Relaxed point defects in Li2MgSi2Te2Se4 (P1)

Each is one defect in a periodic cell, named by the atoms that it adds and removes. Nearby atoms may have rearranged, and its site needn't be the most stable one. Unless it was free, the lattice is the bulk crystal's, which may come from another functional.

Si in place of one Li atom (Li9Mg5Se20Si11Te10, charge +3), loosely relaxed in r2SCAN:
55
Lattice="3.6854 -6.1786 6.7322 10.443 6.1583 0.0662 -10.6519 6.2052 6.6621" pbc="T T T"
Te 4.601 4.142 2.443
Se 8.227 6.343 2.351
Te 1.236 -2.067 2.466
Se 4.467 0.176 2.507
Se 7.823 1.88 2.633
Se 1.174 1.936 2.699
Si -1.207 1.884 3.193
Si 5.677 2.058 3.303
Si 2.359 0.047 3.449
Li 8.872 4.165 3.525
Li 2.082 4.407 3.546
Li 5.919 6.407 3.492
Te 2.37 -4.325 5.776
Se 2.402 -0.225 5.779
Te -1.402 1.915 5.759
Te 2.009 8.105 5.768
Te 5.575 1.929 5.851
Se -8.137 5.918 5.861
Se -1.167 5.919 5.95
Se 9.493 -0.256 6.036
Se 9.491 4.1 6.038
Se -4.624 4.23 5.999
Se 2.4 4.279 6.039
Se 5.877 5.917 5.994
Se 6.04 -1.966 6.075
Se -1.216 10.381 6.096
Si 0.988 10.348 6.415
Si 1.199 -2.189 6.473
Si -2.454 4.173 6.523
Si 8.239 -2.034 6.563
Si 4.575 4.196 6.599
Mg 5.121 -4.268 6.674
Mg -5.696 1.968 6.694
Mg -2.362 8.09 6.696
Mg 1.261 2.148 6.842
Mg 8.335 1.897 6.862
Te 1.614 -2.044 9.03
Se -2.072 0.215 8.96
Se 1.147 6.598 9.001
Se 4.918 0.269 9.058
Te -2.299 4.12 9.11
Te 4.666 4.131 9.178
Se -5.905 2.161 9.305
Se 1.103 2.185 9.405
Se 8.151 2.198 9.415
Si -1.127 1.982 9.846
Si 5.936 2.039 9.897
Si 2.375 8.148 9.938
Li -4.363 0.177 10.027
Li -1.147 -1.798 10.172
Li 2.687 0.343 10.221
Li -4.872 4.284 10.215
Li 2.027 4.447 10.22
Li -1.092 6.379 10.207
Te -1.378 1.961 12.453

Si in place of one Li atom (Li9Mg5Se20Si11Te10, charge +2, atomic moments summing to 0.6 μB), relaxed in r2SCAN:
55
Lattice="3.6854 -6.1786 6.7322 10.443 6.1583 0.0662 -10.6519 6.2052 6.6621" pbc="T T T"
Se 4.748 0.124 2.371
Te 4.592 4.064 2.432
Se 8.167 6.368 2.361
Te 1.317 -1.949 2.484
Se 7.973 2.004 2.649
Se 1.043 2.028 2.651
Si -1.258 1.926 3.181
Si 5.792 2.003 3.232
Si 2.559 0.203 3.455
Li 2.04 4.35 3.534
Li 8.976 4.265 3.526
Li 5.872 6.361 3.479
Te 2.298 -4.294 5.788
Se 2.347 -0.294 5.849
Te -1.404 1.896 5.762
Te 5.563 1.889 5.796
Te 2.01 8.142 5.776
Se -1.177 5.901 5.929
Se -8.177 5.986 5.868
Se 9.481 -0.271 6.035
Se 9.41 4.067 6.045
Se -4.617 4.187 5.996
Se 2.386 4.219 6.036
Se 5.84 5.899 5.982
Se 6.052 -1.982 6.052
Se -1.193 10.382 6.091
Si 1.115 -2.161 6.533
Si -2.443 4.14 6.522
Si 1.005 10.387 6.48
Si 8.24 -2.06 6.562
Si 4.564 4.152 6.573
Mg 5.018 -4.227 6.719
Mg -5.708 1.948 6.714
Mg -2.305 8.094 6.716
Mg 1.285 2.036 6.811
Mg 8.292 1.865 6.859
Se -2.079 0.22 8.996
Se 1.156 6.612 9.019
Te 1.449 -2.032 9.086
Se 4.913 0.245 9.074
Te -2.279 4.119 9.11
Te 4.674 4.116 9.161
Se -5.926 2.164 9.318
Se 1.119 2.194 9.386
Se 8.136 2.176 9.418
Si -1.102 1.986 9.855
Si 5.924 2.02 9.902
Si 2.341 8.208 9.949
Li -4.381 0.189 10.041
Li -1.187 -1.813 10.19
Li 2.652 0.297 10.184
Li -4.831 4.259 10.202
Li 2.045 4.465 10.222
Li -1.082 6.396 10.208
Te -1.331 1.956 12.454

Si in place of one Mg atom (Li10Mg4Se20Si11Te10, charge +2), relaxed in r2SCAN:
55
Lattice="3.6854 -6.1786 6.7322 10.443 6.1583 0.0662 -10.6519 6.2052 6.6621" pbc="T T T"
Se 8.165 6.393 2.324
Se 4.912 0.183 2.368
Se 1.007 2.086 2.424
Te 1.281 -2.05 2.485
Te 4.646 4.046 2.473
Se 8.098 2.17 2.708
Si -1.278 1.986 3.093
Si 5.903 1.949 3.225
Li 2.648 0.188 3.415
Li 2.064 4.372 3.492
Li 9.078 4.362 3.542
Li 5.896 6.37 3.456
Te -1.287 1.933 5.681
Te 2.392 -4.23 5.833
Te 5.637 1.929 5.808
Te 2.05 8.339 5.776
Se 9.107 -0.384 5.896
Se 2.442 -0.218 5.94
Se -4.557 4.169 5.925
Se 5.854 5.906 5.945
Se 9.58 3.928 6.003
Se 2.403 4.198 6.014
Se -1.151 5.948 5.991
Se -8.438 6.214 6.019
Se 5.912 -2.342 6.101
Se -1.312 10.402 6.062
Si -2.393 4.145 6.497
Si 1.247 -1.986 6.6
Si 4.583 4.158 6.553
Si 8.211 -2.268 6.669
Mg -5.653 1.962 6.668
Si 0.826 10.393 6.654
Si 4.814 -4.249 6.816
Mg 1.382 1.979 6.842
Mg -2.333 8.106 6.802
Mg 8.298 1.861 6.912
Se -2.153 0.23 8.981
Se 4.894 0.268 9.096
Te -2.307 4.094 9.094
Te 1.369 -1.993 9.157
Te 4.697 4.148 9.152
Se 1.234 6.42 9.161
Se -5.922 2.177 9.253
Se 1.099 2.134 9.403
Se 8.129 2.168 9.45
Si -1.123 1.972 9.844
Si 2.339 8.169 9.828
Si 5.906 2.046 9.892
Li -1.257 -1.805 10.145
Li -4.425 0.277 10.068
Li -4.906 4.308 10.135
Li -1.12 6.394 10.085
Li 2.65 0.269 10.237
Li 2.122 4.315 10.241
Te -1.353 1.822 12.455

Si in place of one Mg atom (Li10Mg4Se20Si11Te10, charge +1, atomic moments summing to 0.6 μB), relaxed in r2SCAN:
55
Lattice="3.6854 -6.1786 6.7322 10.443 6.1583 0.0662 -10.6519 6.2052 6.6621" pbc="T T T"
Se 8.25 6.384 2.339
Te 1.216 -2.067 2.44
Se 4.941 0.16 2.389
Te 4.713 4.065 2.472
Se 1.093 2.087 2.555
Se 8.128 2.142 2.72
Si -1.186 1.981 3.112
Si 5.923 1.941 3.222
Li 2.641 0.127 3.398
Li 5.952 6.385 3.438
Li 2.112 4.364 3.47
Li 9.066 4.342 3.594
Te 12.478 1.814 5.744
Te -1.309 1.949 5.704
Te 5.663 1.927 5.808
Te 2.049 8.341 5.766
Se 2.456 -0.298 5.908
Se -4.575 4.155 5.94
Se 5.811 5.939 5.946
Se 9.319 -0.309 5.953
Se 2.418 4.138 5.993
Se -1.171 5.941 5.964
Se 9.434 4.171 6.108
Se -8.432 6.233 6.063
Se 6.01 -2.297 6.155
Si 1.179 -2.047 6.511
Si -2.411 4.152 6.513
Si 4.591 4.153 6.548
Si 8.287 -2.177 6.65
Si 0.834 10.432 6.612
Mg -5.693 1.976 6.747
Mg 1.387 1.904 6.788
Mg 8.349 1.934 6.845
Mg -2.291 8.121 6.806
Si 4.754 -4.183 6.86
Se 1.209 6.368 9.002
Te 1.387 -2.052 9.102
Se -2.184 0.228 9.063
Se 4.894 0.271 9.11
Te -2.342 4.083 9.115
Te 4.725 4.159 9.143
Se -6.02 2.18 9.317
Se 1.093 2.122 9.355
Se 8.14 2.156 9.413
Si 2.205 8.133 9.83
Si -1.12 1.978 9.859
Si 5.924 2.049 9.889
Li -1.217 -1.831 10.145
Li -1.066 6.359 10.103
Li 2.618 0.238 10.198
Li -4.465 0.322 10.152
Li -4.945 4.286 10.242
Li 2.115 4.319 10.17
Te -1.288 1.878 12.472
Se 2.381 4.214 12.722

Li in place of one Mg atom (Li21Mg9Se40Si20Te20, charge -1), relaxed in r2SCAN:
110
Lattice="7.2926 -12.3704 0.0295 -3.4765 -6.1849 -13.4606 14.0502 -0.0335 -6.6364" pbc="T T T"
Te 15.494 -14.499 -17.698
Se 12.03 -12.18 -17.744
Te 11.858 -8.293 -17.709
Se 8.381 -5.98 -17.747
Se 11.863 -16.43 -17.462
Se 8.214 -10.237 -17.472
Si 16.747 -16.591 -16.929
Si 13.047 -10.399 -16.946
Li 9.73 -12.177 -16.679
Li 6.088 -5.993 -16.699
Li 12.92 -14.253 -16.612
Li 9.272 -8.051 -16.633
Te 9.428 -16.586 -14.366
Te 5.777 -10.442 -14.372
Te 12.836 -10.439 -14.344
Te 9.167 -4.253 -14.344
Se 2.534 -12.603 -14.219
Se 9.644 -12.602 -14.16
Se -1.088 -6.458 -14.235
Se 5.937 -6.433 -14.182
Se 12.98 -6.449 -14.16
Se 13.224 -14.396 -14.079
Se 6.185 -14.347 -14.114
Se 16.625 -12.632 -14.133
Se 2.532 -8.204 -14.132
Se 9.582 -8.221 -14.102
Si 8.325 -14.357 -13.625
Si 4.711 -8.227 -13.608
Si 11.76 -8.237 -13.572
Si 15.403 -14.428 -13.55
Li 5.15 -16.611 -13.358
Mg 1.426 -10.43 -13.383
Mg 12.116 -16.612 -13.331
Mg 8.493 -10.447 -13.347
Mg 15.531 -10.448 -13.295
Mg 11.867 -4.257 -13.34
Se 5.022 -12.15 -11.066
Se 1.372 -5.96 -11.083
Te 15.537 -14.464 -10.956
Te 8.502 -14.433 -11.013
Se 12.068 -12.161 -11.027
Te 4.844 -8.265 -11.015
Te 11.895 -8.282 -10.978
Se 8.42 -5.981 -11.037
Se 4.865 -16.393 -10.799
Se 1.218 -10.226 -10.798
Se 8.257 -10.23 -10.765
Se 4.613 -4.052 -10.779
Se 15.306 -10.249 -10.715
Se 11.655 -4.063 -10.748
Si 6.041 -10.384 -10.256
Si 2.389 -4.185 -10.288
Si 13.092 -10.398 -10.209
Si 9.445 -4.211 -10.23
Li -0.96 -5.95 -10.06
Li 2.71 -12.189 -10.023
Li 9.761 -12.178 -9.971
Li 2.244 -8.034 -9.95
Li 6.115 -5.991 -9.987
Li 13.17 -6.001 -9.951
Li 5.898 -14.242 -9.943
Li 12.939 -14.241 -9.894
Li 16.831 -12.188 -9.927
Li 9.301 -8.054 -9.906
Li 16.337 -8.058 -9.857
Li 12.699 -1.875 -9.887
Te 5.827 -10.425 -7.66
Te 2.181 -4.23 -7.686
Te 12.877 -10.444 -7.612
Te 9.226 -4.252 -7.632
Se 9.62 -12.609 -7.453
Se 5.968 -6.429 -7.471
Se 6.227 -14.378 -7.407
Se 16.675 -12.634 -7.41
Se 2.579 -8.203 -7.425
Se 9.622 -8.226 -7.383
Se 13.015 -6.449 -7.435
Se 13.035 -2.074 -7.374
Se 5.972 -2.032 -7.397
Se 16.653 -8.217 -7.337
Si 8.4 -14.404 -6.862
Si 4.753 -8.224 -6.873
Si 8.149 -2.047 -6.855
Si 11.797 -8.24 -6.838
Mg 8.518 -10.433 -6.595
Mg 15.59 -10.435 -6.576
Mg 11.934 -4.255 -6.59
Mg 4.869 -4.244 -6.628
Se 5.068 -12.142 -4.37
Se 1.413 -5.964 -4.391
Se 12.094 -12.147 -4.319
Te 4.875 -8.256 -4.289
Te 11.922 -8.27 -4.253
Se 8.46 -5.977 -4.339
Te 1.253 -2.075 -4.304
Te 8.276 -2.09 -4.263
Se 4.652 -4.046 -4.054
Se 8.288 -10.222 -4.038
Si 6.075 -10.381 -3.5
Si 13.126 -10.393 -3.488
Si 2.437 -4.21 -3.541
Si 9.477 -4.215 -3.509
Li 6.162 -5.988 -3.266
Li 9.797 -12.154 -3.21
Li 9.329 -8.042 -3.155
Li 5.669 -1.849 -3.196
Te 2.207 -4.283 -0.961
Te 5.903 -10.405 -0.93
Si 4.797 -8.232 -0.191
Si 1.181 -2.029 -0.224
